Relaxed structures from a DFT study of Ag at the Σ11 (113)[1-10] symmetric tilt grain boundary in fcc Cu

They can include metastable forms and reference structures, such as a clean host or a free molecule. Learned potentials proposed many of the starting structures, and made any amorphous part.

A periodic cell (AgCu175), relaxed in r2SCAN with the first 24 atoms held:
176
Lattice="5.0567 -8.3857 0 5.0567 8.3857 0 0 0 24.0057" pbc="T T T"
Cu 5.689 -6.271 0
Cu 1.896 -2.078 0
Cu 4.424 -2.078 0
Cu 6.953 -2.078 0
Cu 3.16 2.115 0
Cu 5.689 2.115 0
Cu 8.217 2.115 0
Cu 4.424 6.308 0
Cu 3.16 -3.997 1.195
Cu 5.689 -3.997 1.195
Cu 1.896 0.196 1.195
Cu 4.425 0.196 1.195
Cu 6.953 0.196 1.195
Cu 9.481 0.196 1.195
Cu 3.16 4.389 1.195
Cu 5.689 4.389 1.195
Cu 3.16 -3.997 22.811
Cu 5.689 -3.997 22.811
Cu 1.896 0.196 22.811
Cu 4.425 0.196 22.811
Cu 6.953 0.196 22.811
Cu 9.481 0.196 22.811
Cu 3.16 4.389 22.811
Cu 5.689 4.389 22.811
Cu 4.427 -5.914 2.201
Cu 3.163 -1.721 2.2
Cu 5.692 -1.721 2.199
Cu 8.219 -1.722 2.2
Cu 1.898 2.472 2.201
Cu 4.426 2.472 2.199
Cu 6.956 2.472 2.2
Cu 5.691 6.665 2.2
Cu 4.43 -3.623 3.324
Cu 6.957 -3.623 3.324
Cu 0.636 0.57 3.323
Cu 3.165 0.57 3.322
Cu 5.694 0.57 3.32
Cu 8.222 0.57 3.321
Cu 4.429 4.763 3.323
Cu 6.958 4.763 3.323
Cu 5.696 -5.533 4.371
Cu 1.905 -1.341 4.366
Cu 4.434 -1.341 4.366
Cu 6.959 -1.341 4.367
Cu 3.167 2.853 4.369
Cu 5.697 2.852 4.364
Cu 8.226 2.853 4.368
Cu 4.431 7.044 4.366
Cu 3.173 -3.241 5.466
Cu 5.699 -3.239 5.469
Cu 1.908 0.951 5.462
Cu 4.437 0.951 5.46
Cu 6.962 0.951 5.46
Cu 9.49 0.952 5.462
Cu 3.169 5.145 5.466
Cu 5.699 5.145 5.462
Cu 4.439 -5.146 6.527
Cu 6.967 -5.146 6.527
Cu 0.646 -0.957 6.515
Cu 3.178 -0.957 6.519
Cu 5.702 -0.955 6.525
Cu 8.228 -0.957 6.52
Cu 4.44 3.238 6.516
Cu 6.966 3.238 6.517
Cu 5.705 -7.051 7.607
Cu 1.913 -2.857 7.613
Cu 4.442 -2.854 7.627
Cu 6.969 -2.854 7.627
Cu 3.186 1.337 7.605
Cu 5.706 1.336 7.615
Cu 8.226 1.337 7.607
Cu 4.442 5.529 7.614
Cu 3.173 -4.762 8.664
Cu 5.709 -4.767 8.679
Cu 1.918 -0.578 8.655
Cu 4.444 -0.57 8.671
Cu 6.972 -0.57 8.671
Cu 9.499 -0.578 8.655
Cu 3.188 3.624 8.663
Cu 5.709 3.615 8.661
Cu 4.424 -6.679 9.743
Cu 1.945 1.707 9.74
Cu 3.176 -2.465 9.791
Cu 5.712 -2.468 9.797
Cu 8.248 -2.465 9.791
Cu 4.454 1.717 9.786
Cu 6.969 1.717 9.786
Cu 5.713 5.888 9.777
Cu 4.42 -4.363 10.794
Cu 7.006 -4.363 10.792
Cu 0.655 -0.272 10.779
Cu 3.178 -0.195 10.807
Cu 5.711 -0.196 10.807
Cu 8.244 -0.196 10.806
Cu 4.457 3.991 10.803
Cu 6.97 3.991 10.803
Ag 5.723 -6.355 12.004
Cu 1.93 -2.138 12.003
Cu 4.454 -2.107 12.004
Cu 6.983 -2.108 12.004
Cu 3.261 2.077 12.004
Cu 5.721 2.071 12.004
Cu 8.183 2.077 12.003
Cu 4.449 6.248 12.004
Cu 4.425 -4.364 13.214
Cu 7.011 -4.363 13.214
Cu 0.661 -0.272 13.229
Cu 3.184 -0.195 13.2
Cu 5.717 -0.196 13.2
Cu 8.249 -0.196 13.2
Cu 4.462 3.991 13.204
Cu 6.975 3.991 13.203
Cu 3.179 -2.465 14.216
Cu 5.715 -2.468 14.21
Cu 8.252 -2.465 14.216
Cu 4.458 1.716 14.222
Cu 6.973 1.717 14.22
Cu 5.716 5.888 14.23
Cu 4.427 -6.68 14.263
Cu 1.948 1.707 14.266
Cu 3.177 -4.762 15.343
Cu 5.712 -4.767 15.328
Cu 4.447 -0.57 15.336
Cu 6.976 -0.57 15.335
Cu 3.191 3.624 15.344
Cu 5.713 3.615 15.346
Cu 1.921 -0.578 15.352
Cu 9.502 -0.579 15.351
Cu 5.708 -7.051 16.399
Cu 1.916 -2.857 16.393
Cu 4.445 -2.854 16.379
Cu 6.972 -2.854 16.379
Cu 3.188 1.336 16.401
Cu 5.708 1.336 16.392
Cu 8.229 1.337 16.4
Cu 4.443 5.529 16.393
Cu 4.441 -5.146 17.481
Cu 6.969 -5.147 17.481
Cu 0.647 -0.957 17.491
Cu 3.18 -0.957 17.488
Cu 5.704 -0.956 17.482
Cu 8.23 -0.956 17.487
Cu 4.442 3.238 17.49
Cu 6.968 3.238 17.491
Cu 3.175 -3.241 18.54
Cu 5.702 -3.239 18.536
Cu 1.909 0.951 18.544
Cu 4.439 0.951 18.546
Cu 6.963 0.951 18.546
Cu 9.492 0.952 18.545
Cu 3.17 5.145 18.54
Cu 5.701 5.144 18.544
Cu 5.698 -5.533 19.636
Cu 1.906 -1.342 19.641
Cu 4.435 -1.341 19.64
Cu 6.961 -1.341 19.64
Cu 3.168 2.852 19.639
Cu 5.697 2.851 19.642
Cu 8.227 2.852 19.639
Cu 4.432 7.044 19.641
Cu 4.431 -3.623 20.682
Cu 6.957 -3.623 20.682
Cu 0.637 0.57 20.684
Cu 3.166 0.569 20.685
Cu 5.694 0.569 20.686
Cu 8.222 0.569 20.685
Cu 4.429 4.762 20.683
Cu 6.959 4.763 20.683
Cu 4.427 -5.913 21.805
Cu 3.163 -1.721 21.806
Cu 5.691 -1.722 21.807
Cu 8.219 -1.722 21.806
Cu 1.898 2.472 21.805
Cu 4.426 2.472 21.807
Cu 6.955 2.472 21.806
Cu 5.691 6.664 21.806

A periodic cell (AgCu175), relaxed in r2SCAN with the first 24 atoms held:
176
Lattice="5.0567 -8.3857 0 5.0567 8.3857 0 0 0 24.0057" pbc="T T T"
Cu 5.689 -6.271 0
Cu 1.896 -2.078 0
Cu 4.424 -2.078 0
Cu 6.953 -2.078 0
Cu 3.16 2.115 0
Cu 5.689 2.115 0
Cu 8.217 2.115 0
Cu 4.424 6.308 0
Cu 3.16 -3.997 1.195
Cu 5.689 -3.997 1.195
Cu 1.896 0.196 1.195
Cu 4.425 0.196 1.195
Cu 6.953 0.196 1.195
Cu 9.481 0.196 1.195
Cu 3.16 4.389 1.195
Cu 5.689 4.389 1.195
Cu 3.16 -3.997 22.811
Cu 5.689 -3.997 22.811
Cu 1.896 0.196 22.811
Cu 4.425 0.196 22.811
Cu 6.953 0.196 22.811
Cu 9.481 0.196 22.811
Cu 3.16 4.389 22.811
Cu 5.689 4.389 22.811
Cu 4.427 -5.913 2.198
Cu 3.163 -1.72 2.199
Cu 5.692 -1.72 2.2
Cu 8.219 -1.72 2.2
Cu 1.899 2.473 2.199
Cu 4.427 2.472 2.198
Cu 6.956 2.472 2.197
Cu 5.691 6.665 2.199
Cu 4.431 -3.62 3.322
Cu 6.958 -3.619 3.324
Cu 0.636 0.572 3.321
Cu 3.166 0.572 3.321
Cu 5.695 0.572 3.322
Cu 8.221 0.571 3.322
Cu 4.428 4.766 3.323
Cu 6.958 4.765 3.32
Cu 5.697 -5.53 4.364
Cu 1.904 -1.337 4.364
Cu 4.434 -1.338 4.367
Cu 6.961 -1.337 4.37
Cu 3.169 2.855 4.364
Cu 5.698 2.854 4.361
Cu 8.225 2.854 4.361
Cu 4.431 7.048 4.368
Cu 3.171 -3.236 5.458
Cu 5.701 -3.234 5.467
Cu 1.907 0.957 5.46
Cu 4.438 0.956 5.462
Cu 6.964 0.956 5.467
Cu 9.49 0.955 5.462
Cu 3.17 5.151 5.468
Cu 5.7 5.15 5.459
Cu 4.434 -5.143 6.508
Cu 6.968 -5.143 6.514
Cu 0.647 -0.949 6.516
Cu 3.175 -0.949 6.516
Cu 5.704 -0.948 6.526
Cu 8.231 -0.948 6.527
Cu 4.444 3.243 6.508
Cu 6.968 3.242 6.511
Cu 5.706 -7.044 7.61
Cu 1.913 -2.852 7.609
Cu 4.436 -2.845 7.613
Cu 6.971 -2.849 7.63
Cu 3.179 1.342 7.61
Cu 5.706 1.347 7.621
Cu 8.236 1.347 7.621
Cu 4.448 5.541 7.614
Cu 5.686 -4.767 8.634
Cu 3.205 3.619 8.635
Cu 3.174 -4.763 8.655
Cu 1.917 -0.578 8.659
Cu 4.437 -0.554 8.665
Cu 6.973 -0.555 8.672
Cu 9.51 -0.554 8.665
Cu 5.716 3.623 8.655
Cu 4.456 -6.662 9.798
Cu 3.174 -2.472 9.783
Cu 5.681 -2.426 9.774
Cu 8.273 -2.426 9.774
Cu 1.921 1.664 9.772
Cu 4.443 1.723 9.798
Cu 6.978 1.725 9.796
Cu 5.722 5.913 9.784
Cu 4.378 -4.394 10.801
Cu 0.655 -0.221 10.81
Cu 3.186 -0.22 10.811
Cu 5.708 -0.182 10.812
Cu 8.246 -0.182 10.812
Cu 4.52 3.99 10.801
Cu 6.977 3.99 10.801
Ag 6.977 -4.379 10.867
Cu 5.7 -6.383 12.037
Cu 1.93 -2.137 12.003
Cu 4.461 -2.131 12.004
Cu 6.986 -2.037 12.041
Cu 3.217 2.005 12.037
Cu 5.728 2.071 12.012
Cu 8.245 2.07 12.011
Cu 4.454 6.255 12.004
Cu 4.474 -4.409 13.2
Cu 0.671 -0.23 13.21
Cu 3.193 -0.229 13.21
Cu 5.712 -0.191 13.21
Cu 8.263 -0.193 13.21
Cu 4.448 3.977 13.202
Cu 6.989 3.983 13.196
Cu 6.99 -4.415 13.33
Cu 4.459 -6.678 14.227
Cu 3.193 -2.495 14.212
Cu 5.713 -2.476 14.219
Cu 8.258 -2.476 14.22
Cu 1.929 1.687 14.235
Cu 4.454 1.708 14.227
Cu 6.985 1.713 14.216
Cu 5.722 5.891 14.212
Cu 3.187 -4.774 15.336
Cu 1.925 -0.592 15.345
Cu 4.45 -0.582 15.343
Cu 6.981 -0.579 15.335
Cu 9.513 -0.583 15.343
Cu 5.72 3.611 15.336
Cu 5.703 -4.781 15.37
Cu 3.204 3.605 15.373
Cu 5.713 -7.063 16.397
Cu 1.921 -2.866 16.386
Cu 4.444 -2.862 16.388
Cu 6.976 -2.863 16.381
Cu 3.184 1.324 16.397
Cu 5.713 1.33 16.386
Cu 8.241 1.33 16.386
Cu 4.453 5.523 16.388
Cu 4.439 -5.157 17.493
Cu 6.973 -5.158 17.495
Cu 0.653 -0.965 17.489
Cu 3.18 -0.964 17.489
Cu 5.71 -0.962 17.482
Cu 8.237 -0.962 17.482
Cu 4.451 3.228 17.494
Cu 6.974 3.231 17.484
Cu 3.175 -3.247 18.542
Cu 5.704 -3.246 18.538
Cu 1.912 0.944 18.546
Cu 4.442 0.944 18.543
Cu 6.969 0.947 18.539
Cu 9.495 0.944 18.543
Cu 3.176 5.139 18.538
Cu 5.706 5.139 18.542
Cu 5.699 -5.539 19.642
Cu 1.908 -1.346 19.642
Cu 4.437 -1.346 19.639
Cu 6.965 -1.345 19.637
Cu 3.173 2.847 19.642
Cu 5.702 2.847 19.641
Cu 8.227 2.847 19.642
Cu 4.435 7.04 19.639
Cu 4.432 -3.626 20.683
Cu 6.96 -3.625 20.681
Cu 0.638 0.566 20.685
Cu 3.168 0.566 20.685
Cu 5.697 0.567 20.683
Cu 8.223 0.566 20.683
Cu 4.431 4.76 20.682
Cu 6.96 4.759 20.684
Cu 4.428 -5.915 21.807
Cu 3.164 -1.723 21.806
Cu 5.692 -1.723 21.805
Cu 8.22 -1.723 21.805
Cu 1.9 2.471 21.806
Cu 4.428 2.47 21.806
Cu 6.956 2.47 21.807
Cu 5.692 6.663 21.807

A periodic cell (AgCu175), relaxed in r2SCAN with the first 24 atoms held:
176
Lattice="5.0567 -8.3857 0 5.0567 8.3857 0 0 0 24.0057" pbc="T T T"
Cu 5.689 -6.271 0
Cu 1.896 -2.078 0
Cu 4.424 -2.078 0
Cu 6.953 -2.078 0
Cu 3.16 2.115 0
Cu 5.689 2.115 0
Cu 8.217 2.115 0
Cu 4.424 6.308 0
Cu 3.16 -3.997 1.195
Cu 5.689 -3.997 1.195
Cu 1.896 0.196 1.195
Cu 4.425 0.196 1.195
Cu 6.953 0.196 1.195
Cu 9.481 0.196 1.195
Cu 3.16 4.389 1.195
Cu 5.689 4.389 1.195
Cu 3.16 -3.997 22.811
Cu 5.689 -3.997 22.811
Cu 1.896 0.196 22.811
Cu 4.425 0.196 22.811
Cu 6.953 0.196 22.811
Cu 9.481 0.196 22.811
Cu 3.16 4.389 22.811
Cu 5.689 4.389 22.811
Cu 4.428 -5.913 2.2
Cu 3.164 -1.72 2.199
Cu 5.692 -1.72 2.199
Cu 8.219 -1.72 2.2
Cu 1.899 2.474 2.202
Cu 4.426 2.473 2.2
Cu 6.955 2.473 2.197
Cu 5.691 6.665 2.199
Cu 4.431 -3.62 3.323
Cu 6.958 -3.619 3.326
Cu 0.636 0.573 3.32
Cu 3.166 0.573 3.32
Cu 5.695 0.572 3.318
Cu 8.22 0.572 3.319
Cu 4.428 4.766 3.323
Cu 6.958 4.766 3.32
Cu 5.697 -5.528 4.37
Cu 1.905 -1.337 4.362
Cu 4.435 -1.338 4.365
Cu 6.961 -1.337 4.37
Cu 3.168 2.858 4.37
Cu 5.698 2.857 4.362
Cu 8.225 2.857 4.362
Cu 4.431 7.048 4.365
Cu 3.171 -3.236 5.459
Cu 5.7 -3.234 5.471
Cu 1.907 0.957 5.455
Cu 4.442 0.957 5.452
Cu 6.964 0.957 5.46
Cu 9.486 0.957 5.453
Cu 3.171 5.152 5.47
Cu 5.701 5.15 5.459
Cu 4.433 -5.138 6.518
Cu 6.968 -5.141 6.531
Cu 0.647 -0.952 6.515
Cu 3.175 -0.952 6.514
Cu 5.703 -0.945 6.525
Cu 8.233 -0.945 6.525
Cu 4.447 3.248 6.517
Cu 6.968 3.241 6.516
Cu 5.684 -7.05 7.581
Cu 1.914 -2.866 7.611
Cu 4.433 -2.838 7.618
Cu 6.971 -2.836 7.624
Cu 3.204 1.336 7.579
Cu 5.713 1.342 7.616
Cu 8.229 1.342 7.615
Cu 4.452 5.548 7.617
Cu 3.176 -4.766 8.669
Cu 5.684 -4.719 8.656
Cu 1.918 -0.626 8.658
Cu 4.443 -0.566 8.675
Cu 6.974 -0.564 8.675
Cu 9.506 -0.566 8.675
Cu 5.716 3.619 8.67
Cu 3.208 3.667 8.655
Cu 4.393 -6.676 9.803
Cu 3.185 -2.502 9.799
Cu 5.705 -2.46 9.8
Cu 8.248 -2.46 9.8
Ag 1.925 1.716 9.823
Cu 4.511 1.709 9.804
Cu 6.979 1.713 9.801
Cu 5.712 5.885 9.799
Cu 4.453 -4.408 10.816
Cu 6.976 -4.316 10.845
Cu 0.618 -0.267 10.838
Cu 3.228 -0.268 10.838
Cu 5.727 -0.208 10.822
Cu 8.232 -0.207 10.822
Cu 4.443 3.977 10.816
Cu 6.976 3.976 10.817
Cu 1.928 -2.142 12.017
Cu 4.463 -2.144 12.02
Cu 6.984 -2.106 12.027
Cu 5.729 2.065 12.022
Cu 8.242 2.066 12.022
Cu 4.449 6.242 12.02
Cu 5.693 -6.309 12.073
Cu 3.221 2.074 12.072
Cu 4.451 -4.398 13.215
Cu 6.986 -4.397 13.223
Cu 0.666 -0.212 13.219
Cu 3.187 -0.212 13.22
Cu 5.714 -0.205 13.212
Cu 8.252 -0.206 13.212
Cu 4.463 3.987 13.214
Cu 6.985 3.984 13.212
Cu 4.447 -6.678 14.235
Cu 3.188 -2.484 14.223
Cu 5.717 -2.482 14.223
Cu 8.247 -2.482 14.223
Cu 1.925 1.706 14.235
Cu 4.459 1.708 14.235
Cu 6.982 1.71 14.224
Cu 5.719 5.902 14.222
Cu 3.184 -4.771 15.346
Cu 5.713 -4.772 15.345
Cu 4.45 -0.581 15.347
Cu 6.978 -0.579 15.342
Cu 9.506 -0.581 15.346
Cu 3.187 3.613 15.346
Cu 5.716 3.614 15.346
Cu 1.921 -0.581 15.35
Cu 5.709 -7.054 16.394
Cu 1.918 -2.861 16.39
Cu 4.446 -2.861 16.39
Cu 6.975 -2.86 16.388
Cu 3.182 1.331 16.395
Cu 5.711 1.331 16.393
Cu 8.237 1.332 16.393
Cu 4.447 5.524 16.389
Cu 4.442 -5.153 17.488
Cu 6.971 -5.153 17.487
Cu 0.649 -0.96 17.489
Cu 3.179 -0.961 17.49
Cu 5.708 -0.96 17.488
Cu 8.234 -0.96 17.487
Cu 4.443 3.233 17.488
Cu 6.971 3.233 17.489
Cu 3.174 -3.245 18.543
Cu 5.703 -3.244 18.541
Cu 1.91 0.948 18.544
Cu 4.439 0.948 18.544
Cu 6.967 0.948 18.544
Cu 9.494 0.948 18.544
Cu 3.174 5.141 18.541
Cu 5.703 5.142 18.542
Cu 5.699 -5.536 19.64
Cu 1.907 -1.344 19.641
Cu 4.436 -1.344 19.641
Cu 6.964 -1.344 19.641
Cu 3.171 2.85 19.64
Cu 5.699 2.849 19.641
Cu 8.227 2.85 19.641
Cu 4.435 7.042 19.641
Cu 4.431 -3.624 20.684
Cu 6.959 -3.625 20.683
Cu 0.638 0.568 20.684
Cu 3.167 0.568 20.684
Cu 5.695 0.568 20.684
Cu 8.223 0.568 20.684
Cu 4.431 4.761 20.683
Cu 6.959 4.761 20.684
Cu 4.427 -5.915 21.806
Cu 3.163 -1.722 21.807
Cu 5.692 -1.722 21.807
Cu 8.22 -1.722 21.806
Cu 1.899 2.471 21.806
Cu 4.427 2.471 21.806
Cu 6.956 2.471 21.807
Cu 5.692 6.664 21.806

A periodic cell (AgCu175), relaxed in r2SCAN with the first 24 atoms held:
176
Lattice="5.0567 -8.3857 0 5.0567 8.3857 0 0 0 24.0057" pbc="T T T"
Cu 5.689 -6.271 0
Cu 1.896 -2.078 0
Cu 4.424 -2.078 0
Cu 6.953 -2.078 0
Cu 3.16 2.115 0
Cu 5.689 2.115 0
Cu 8.217 2.115 0
Cu 4.424 6.308 0
Cu 3.16 -3.997 1.195
Cu 5.689 -3.997 1.195
Cu 1.896 0.196 1.195
Cu 4.425 0.196 1.195
Cu 6.953 0.196 1.195
Cu 9.481 0.196 1.195
Cu 3.16 4.389 1.195
Cu 5.689 4.389 1.195
Cu 3.16 -3.997 22.811
Cu 5.689 -3.997 22.811
Cu 1.896 0.196 22.811
Cu 4.425 0.196 22.811
Cu 6.953 0.196 22.811
Cu 9.481 0.196 22.811
Cu 3.16 4.389 22.811
Cu 5.689 4.389 22.811
Cu 4.426 -5.914 2.195
Cu 3.163 -1.719 2.197
Cu 5.694 -1.719 2.201
Cu 8.22 -1.719 2.203
Cu 1.898 2.473 2.196
Cu 4.429 2.473 2.196
Cu 6.958 2.472 2.195
Cu 5.69 6.666 2.201
Cu 4.429 -3.618 3.318
Cu 6.959 -3.617 3.325
Cu 0.635 0.572 3.321
Cu 3.166 0.573 3.317
Cu 5.697 0.572 3.321
Cu 8.223 0.574 3.326
Cu 4.429 4.769 3.325
Cu 6.959 4.768 3.318
Cu 5.69 -5.529 4.352
Cu 1.906 -1.336 4.363
Cu 4.433 -1.335 4.363
Cu 6.962 -1.334 4.374
Cu 3.17 2.856 4.354
Cu 5.706 2.857 4.351
Cu 8.226 2.857 4.362
Cu 4.433 7.052 4.374
Cu 3.173 -3.237 5.459
Cu 5.693 -3.228 5.46
Cu 1.908 0.954 5.455
Cu 4.438 0.954 5.455
Cu 6.964 0.964 5.47
Cu 9.495 0.964 5.47
Cu 3.173 5.152 5.475
Cu 5.709 5.157 5.46
Cu 6.94 -5.151 6.476
Cu 4.433 -5.142 6.519
Cu 3.177 -0.963 6.517
Cu 0.657 -0.934 6.523
Cu 5.697 -0.934 6.524
Cu 8.233 -0.934 6.527
Cu 4.471 3.234 6.474
Cu 6.976 3.244 6.519
Cu 5.713 -7.039 7.633
Cu 1.923 -2.851 7.621
Cu 4.436 -2.85 7.621
Cu 6.942 -2.803 7.605
Cu 3.18 1.277 7.602
Cu 5.703 1.346 7.633
Cu 8.236 1.348 7.632
Cu 4.474 5.583 7.605
Cu 3.184 -4.767 8.678
Cu 5.655 -4.765 8.68
Cu 1.915 -0.589 8.684
Cu 4.451 -0.588 8.684
Cu 6.974 -0.559 8.684
Cu 9.504 -0.558 8.684
Ag 3.185 3.617 8.683
Cu 5.769 3.62 8.681
Cu 4.445 -6.674 9.816
Cu 3.186 -2.488 9.804
Cu 5.717 -2.488 9.805
Cu 8.243 -2.431 9.842
Cu 1.894 1.669 9.839
Cu 4.479 1.668 9.839
Cu 6.984 1.711 9.816
Cu 5.712 5.898 9.806
Cu 4.439 -4.402 10.828
Cu 0.647 -0.226 10.828
Cu 3.186 -0.224 10.823
Cu 5.725 -0.226 10.828
Cu 8.242 -0.19 10.835
Cu 6.993 3.983 10.827
Cu 6.939 -4.391 10.877
Cu 4.493 3.993 10.876
Cu 5.716 -6.329 12.029
Cu 1.927 -2.134 12.016
Cu 4.457 -2.135 12.016
Cu 6.985 -2.125 12.032
Cu 3.193 2.067 12.018
Cu 5.727 2.056 12.029
Cu 8.25 2.068 12.026
Cu 4.457 6.261 12.033
Cu 4.459 -4.402 13.216
Cu 6.988 -4.405 13.241
Cu 0.666 -0.211 13.216
Cu 3.192 -0.211 13.21
Cu 5.718 -0.21 13.216
Cu 8.249 -0.206 13.22
Cu 4.452 3.981 13.241
Cu 6.981 3.984 13.215
Cu 4.454 -6.677 14.226
Cu 3.19 -2.485 14.219
Cu 5.716 -2.483 14.226
Cu 8.246 -2.481 14.23
Cu 1.927 1.705 14.226
Cu 4.452 1.705 14.226
Cu 6.981 1.709 14.226
Cu 5.72 5.902 14.225
Cu 3.185 -4.773 15.344
Cu 1.923 -0.582 15.345
Cu 4.448 -0.581 15.345
Cu 6.977 -0.58 15.347
Cu 9.508 -0.581 15.346
Cu 5.711 -4.775 15.352
Cu 3.185 3.61 15.359
Cu 5.717 3.611 15.351
Cu 5.71 -7.056 16.391
Cu 1.918 -2.862 16.389
Cu 4.444 -2.861 16.39
Cu 6.973 -2.862 16.392
Cu 3.181 1.329 16.392
Cu 5.709 1.33 16.391
Cu 8.238 1.331 16.39
Cu 4.447 5.524 16.392
Cu 4.441 -5.154 17.49
Cu 6.969 -5.155 17.493
Cu 0.651 -0.961 17.488
Cu 3.178 -0.961 17.488
Cu 5.706 -0.961 17.488
Cu 8.235 -0.961 17.487
Cu 4.443 3.231 17.493
Cu 6.971 3.232 17.489
Cu 3.174 -3.245 18.543
Cu 5.701 -3.245 18.543
Cu 1.91 0.947 18.544
Cu 4.438 0.947 18.544
Cu 6.967 0.948 18.542
Cu 9.495 0.947 18.543
Cu 3.174 5.14 18.542
Cu 5.703 5.141 18.543
Cu 5.698 -5.537 19.642
Cu 1.907 -1.344 19.641
Cu 4.435 -1.344 19.641
Cu 6.963 -1.344 19.64
Cu 3.17 2.849 19.642
Cu 5.699 2.849 19.642
Cu 8.227 2.849 19.641
Cu 4.435 7.042 19.64
Cu 4.431 -3.625 20.684
Cu 6.959 -3.625 20.684
Cu 0.638 0.567 20.684
Cu 3.166 0.568 20.684
Cu 5.695 0.567 20.684
Cu 8.223 0.568 20.684
Cu 4.431 4.761 20.684
Cu 6.959 4.761 20.684
Cu 4.427 -5.915 21.807
Cu 3.163 -1.722 21.807
Cu 5.691 -1.722 21.806
Cu 8.22 -1.722 21.806
Cu 1.898 2.47 21.807
Cu 4.427 2.471 21.807
Cu 6.956 2.471 21.807
Cu 5.691 6.664 21.806
